Relaxed structures: TiNBr on PtTeS

In the stack, the two sheets are strained by up to about 3% to share a cell.

The stack (Br24N24Pt13S13Te13Ti24), relaxed in r2SCAN+rVV10:
111
Lattice="13.4807 0 0 -6.7403 11.745 0 0 0 25.5075" pbc="T T F"
Te 2.076 0.606 6.998
Te 11.928 1.51 6.998
Te 8.298 2.413 6.997
Te 4.668 3.315 6.996
Te 1.039 4.219 6.997
Te -2.589 5.123 6.997
Te 7.263 6.025 6.996
Te 3.632 6.928 6.995
Te 0.002 7.832 6.997
Te -3.625 8.737 6.996
Te 6.226 9.64 6.997
Te 2.595 10.544 6.995
Te -1.036 11.448 6.996
Pt -0.001 0 8.447
Pt 9.85 0.903 8.445
Pt 6.221 1.806 8.445
Pt 2.592 2.709 8.447
Pt -1.037 3.614 8.448
Pt 8.814 4.516 8.446
Pt 5.184 5.419 8.443
Pt 1.555 6.323 8.445
Pt -2.074 7.227 8.447
Pt 7.778 8.13 8.444
Pt 4.146 9.034 8.44
Pt 0.516 9.938 8.443
Pt -3.112 10.84 8.446
S 7.768 0.3 9.65
S 5.704 7.523 9.645
S 2.071 8.433 9.642
S 4.142 1.204 9.659
S 0.514 2.107 9.664
S 10.37 3.009 9.661
S 6.743 3.913 9.655
S 3.115 4.82 9.656
S -0.518 5.722 9.661
S 9.333 6.618 9.658
S -1.558 9.337 9.655
S -5.187 10.235 9.659
S 4.66 11.135 9.651
Br 1.997 0.173 13.025
Br 5.37 0.168 13.025
Br 8.744 0.169 13.032
Br 12.112 0.175 13.033
Br -1.376 4.083 13.025
Br 1.99 4.082 13.029
Br 5.36 4.086 13.027
Br 8.735 4.085 13.024
Br -1.374 7.995 13.029
Br 1.994 7.996 13.042
Br 5.361 8.006 13.04
Br 8.733 8.004 13.027
Ti 0.307 0.171 15.009
Ti 3.677 0.17 15.008
Ti 7.048 0.17 15.009
Ti 10.418 0.17 15.01
Ti 0.311 4.085 15.009
Ti 3.682 4.085 15.009
Ti 7.052 4.085 15.008
Ti 10.422 4.085 15.007
Ti -3.059 8 15.009
Ti 0.311 8 15.012
Ti 3.681 8 15.014
Ti 7.051 8.001 15.011
N 0.31 2.127 15.429
N 3.68 2.127 15.427
N 7.05 2.127 15.427
N 10.42 2.128 15.427
N -3.06 6.042 15.428
N 0.31 6.042 15.428
N 3.681 6.042 15.429
N 7.05 6.042 15.427
N -3.06 9.958 15.427
N 0.31 9.958 15.428
N 3.68 9.958 15.428
N 7.051 9.958 15.428
N 1.996 0.17 16.107
N 5.366 0.17 16.107
N 8.735 0.17 16.109
N 12.107 0.17 16.109
N -1.376 4.085 16.108
N 1.995 4.085 16.108
N 5.365 4.085 16.108
N 8.736 4.085 16.107
N -1.377 8 16.108
N 1.995 8 16.11
N 5.366 7.999 16.11
N 8.736 8 16.108
Ti 1.994 2.127 16.523
Ti 5.364 2.127 16.522
Ti 8.735 2.127 16.523
Ti 12.105 2.127 16.523
Ti -1.374 6.042 16.524
Ti 1.997 6.042 16.523
Ti 5.367 6.042 16.524
Ti 8.737 6.042 16.523
Ti -4.746 9.958 16.523
Ti -1.376 9.957 16.522
Ti 1.994 9.957 16.523
Ti 5.364 9.958 16.523
Br 0.31 2.128 18.506
Br 3.68 2.128 18.506
Br 7.05 2.128 18.506
Br 10.421 2.128 18.506
Br -3.061 6.042 18.507
Br 0.31 6.042 18.506
Br 3.68 6.043 18.507
Br 7.05 6.042 18.506
Br -3.06 9.957 18.506
Br 0.31 9.957 18.506
Br 3.681 9.957 18.506
Br 7.05 9.957 18.506
